Relaxed structures: monolayer SnO on As(01-12)

The learned potential PET-MAD placed the sheet on the contact. DFT then relaxed the sheet and the contact's outer planes.

The sheet on a slab of the contact (As64O18Sn18), relaxed in r2SCAN+rVV10:
100
Lattice="-11.2646 0 0 -3.7549 -11.2646 0 0 0 28.262" pbc="T T F"
As -13.176 -10.431 7.177
As -7.543 -10.431 7.177
As -10.709 -10.132 7.208
As -5.077 -10.132 7.208
As -10.829 -7.615 7.177
As -5.197 -7.615 7.177
As -8.362 -7.315 7.208
As -2.73 -7.315 7.208
As -8.482 -4.799 7.177
As -2.85 -4.799 7.177
As -11.648 -4.499 7.208
As -6.016 -4.499 7.208
As -11.768 -1.983 7.177
As -6.135 -1.983 7.177
As -9.301 -1.683 7.208
As -3.669 -1.683 7.208
As -13.201 -10.409 9.6
As -7.569 -10.409 9.6
As -10.854 -7.593 9.6
As -5.222 -7.593 9.6
As -8.508 -4.777 9.6
As -2.875 -4.777 9.6
As -11.793 -1.961 9.6
As -6.161 -1.961 9.6
As -10.035 -10.709 9.725
As -4.403 -10.709 9.725
As -13.321 -7.893 9.725
As -7.689 -7.893 9.725
As -10.974 -5.077 9.725
As -5.342 -5.077 9.725
As -8.627 -2.26 9.725
As -2.995 -2.26 9.725
As -12.528 -10.987 12.798
As -6.895 -10.987 12.798
As -10.181 -8.171 12.798
As -4.548 -8.171 12.798
As -7.834 -5.354 12.798
As -2.202 -5.354 12.798
As -11.119 -2.538 12.798
As -5.487 -2.538 12.798
As -10.061 -10.687 12.858
As -4.429 -10.687 12.858
As -13.346 -7.871 12.858
As -7.714 -7.871 12.858
As -11 -5.055 12.858
As -5.367 -5.055 12.858
As -8.653 -2.239 12.858
As -3.02 -2.239 12.858
As -12.883 -10.671 15.233
As -7.254 -10.666 15.235
As -10.525 -7.865 15.215
As -4.899 -7.859 15.236
As -8.187 -5.032 15.245
As -2.547 -5.05 15.228
As -11.475 -2.222 15.248
As -5.847 -2.213 15.24
As -9.697 -11 15.309
As -4.06 -11.021 15.336
As -12.971 -8.2 15.304
As -7.35 -8.2 15.323
As -10.628 -5.396 15.325
As -4.987 -5.393 15.332
As -8.281 -2.567 15.342
As -2.647 -2.575 15.329
Sn -9.873 -8.001 18.711
Sn -9.881 -4.218 18.729
Sn -6.175 -4.206 18.726
Sn -2.375 -4.245 18.734
Sn -9.892 -0.486 18.733
Sn -2.378 -0.494 18.699
Sn -13.71 -7.976 18.762
Sn -6.115 -7.988 18.755
Sn -6.162 -0.51 18.762
O -11.784 -7.987 19.845
O -13.676 -9.861 19.91
O -9.891 -9.868 19.894
O -6.131 -9.892 19.892
O -7.994 -8.007 19.897
O -9.877 -6.136 19.874
O -6.153 -6.084 19.892
O -2.402 -6.101 19.946
O -11.751 -4.252 19.908
O -8.04 -4.226 19.944
O -4.273 -4.216 19.863
O -2.37 -2.373 19.887
O -9.896 -2.347 19.918
O -8.031 -0.467 19.943
O -4.261 -0.5 19.89
O -0.509 -0.494 19.885
O -4.292 -7.976 20.007
O -6.164 -2.36 19.968
Sn -8.008 -9.884 21.065
Sn -4.277 -9.901 21.098
Sn -11.78 -9.842 21.068
Sn -11.754 -6.129 21.064
Sn -8.022 -6.119 21.075
Sn -4.29 -6.066 21.101
Sn -11.774 -2.36 21.074
Sn -8.041 -2.355 21.122
Sn -4.249 -2.365 21.075

The sheet on a slab of the contact (As80O18Sn18), relaxed in r2SCAN+rVV10:
116
Lattice="-11.2646 0 0 -3.7549 -11.2646 0 0 0 31.0467" pbc="T T F"
As -13.849 -9.854 7.17
As -8.217 -9.854 7.17
As -11.503 -7.037 7.17
As -5.87 -7.037 7.17
As -9.156 -4.221 7.17
As -3.523 -4.221 7.17
As -6.809 -1.405 7.17
As -1.177 -1.405 7.17
As -10.684 -10.153 7.335
As -5.051 -10.153 7.335
As -8.337 -7.337 7.335
As -2.705 -7.337 7.335
As -11.622 -4.521 7.335
As -5.99 -4.521 7.335
As -9.276 -1.705 7.335
As -3.643 -1.705 7.335
As -10.709 -10.132 9.815
As -5.077 -10.132 9.815
As -8.362 -7.315 9.815
As -2.73 -7.315 9.815
As -11.648 -4.499 9.815
As -6.016 -4.499 9.815
As -9.301 -1.683 9.815
As -3.669 -1.683 9.815
As -13.176 -10.431 9.861
As -7.543 -10.431 9.861
As -10.829 -7.615 9.861
As -5.197 -7.615 9.861
As -8.482 -4.799 9.861
As -2.85 -4.799 9.861
As -11.768 -1.983 9.861
As -6.135 -1.983 9.861
As -13.201 -10.409 12.514
As -7.569 -10.409 12.514
As -10.854 -7.593 12.514
As -5.222 -7.593 12.514
As -8.508 -4.777 12.514
As -2.875 -4.777 12.514
As -11.793 -1.961 12.514
As -6.161 -1.961 12.514
As -10.035 -10.709 12.716
As -4.403 -10.709 12.716
As -13.321 -7.893 12.716
As -7.689 -7.893 12.716
As -10.974 -5.077 12.716
As -5.342 -5.077 12.716
As -8.627 -2.26 12.716
As -2.995 -2.26 12.716
As -12.528 -10.987 15.509
As -6.895 -10.987 15.509
As -10.061 -10.687 15.511
As -4.429 -10.687 15.511
As -10.181 -8.171 15.509
As -4.548 -8.171 15.509
As -13.346 -7.871 15.511
As -7.714 -7.871 15.511
As -7.834 -5.354 15.509
As -2.202 -5.354 15.509
As -11 -5.055 15.511
As -5.367 -5.055 15.511
As -11.119 -2.538 15.509
As -5.487 -2.538 15.509
As -8.653 -2.239 15.511
As -3.02 -2.239 15.511
As -9.664 -11.038 18.029
As -12.867 -10.692 17.971
As -7.235 -10.691 17.964
As -10.515 -7.881 17.969
As -4.889 -7.867 17.982
As -8.181 -5.05 17.989
As -2.547 -5.051 17.977
As -2.631 -2.582 18.036
As -11.47 -2.231 17.979
As -5.834 -2.236 17.972
As -4.038 -11.04 18.055
As -12.937 -8.237 18.071
As -7.317 -8.235 18.066
As -10.601 -5.416 18.069
As -4.965 -5.41 18.091
As -8.259 -2.592 18.075
Sn -6.415 -10.868 21.548
Sn -10.191 -3.351 21.533
Sn -13.93 -10.853 21.581
Sn -10.215 -10.853 21.594
Sn -10.168 -7.121 21.566
Sn -6.433 -7.083 21.564
Sn -2.695 -7.088 21.558
Sn -6.425 -3.357 21.561
Sn -2.678 -3.373 21.589
O -8.307 -10.865 22.709
O -4.544 -10.864 22.736
O -13.952 -8.96 22.736
O -6.424 -8.992 22.709
O -12.059 -7.103 22.704
O -10.177 -5.236 22.707
O -12.058 -3.363 22.744
O -8.318 -3.351 22.708
O -10.187 -1.479 22.731
O -6.442 -1.474 22.744
O -2.668 -1.477 22.731
O -12.078 -10.85 22.8
O -10.185 -8.984 22.777
O -8.296 -7.111 22.761
O -4.573 -7.091 22.755
O -6.438 -5.21 22.759
O -2.68 -5.236 22.782
O -4.551 -3.348 22.758
Sn -12.078 -8.954 23.927
Sn -8.287 -8.995 23.911
Sn -4.563 -8.979 23.906
Sn -12.044 -5.241 23.907
Sn -8.32 -5.215 23.908
Sn -4.565 -5.226 23.939
Sn -8.32 -1.496 23.918
Sn -4.551 -1.464 23.907
Sn -0.792 -1.479 23.909
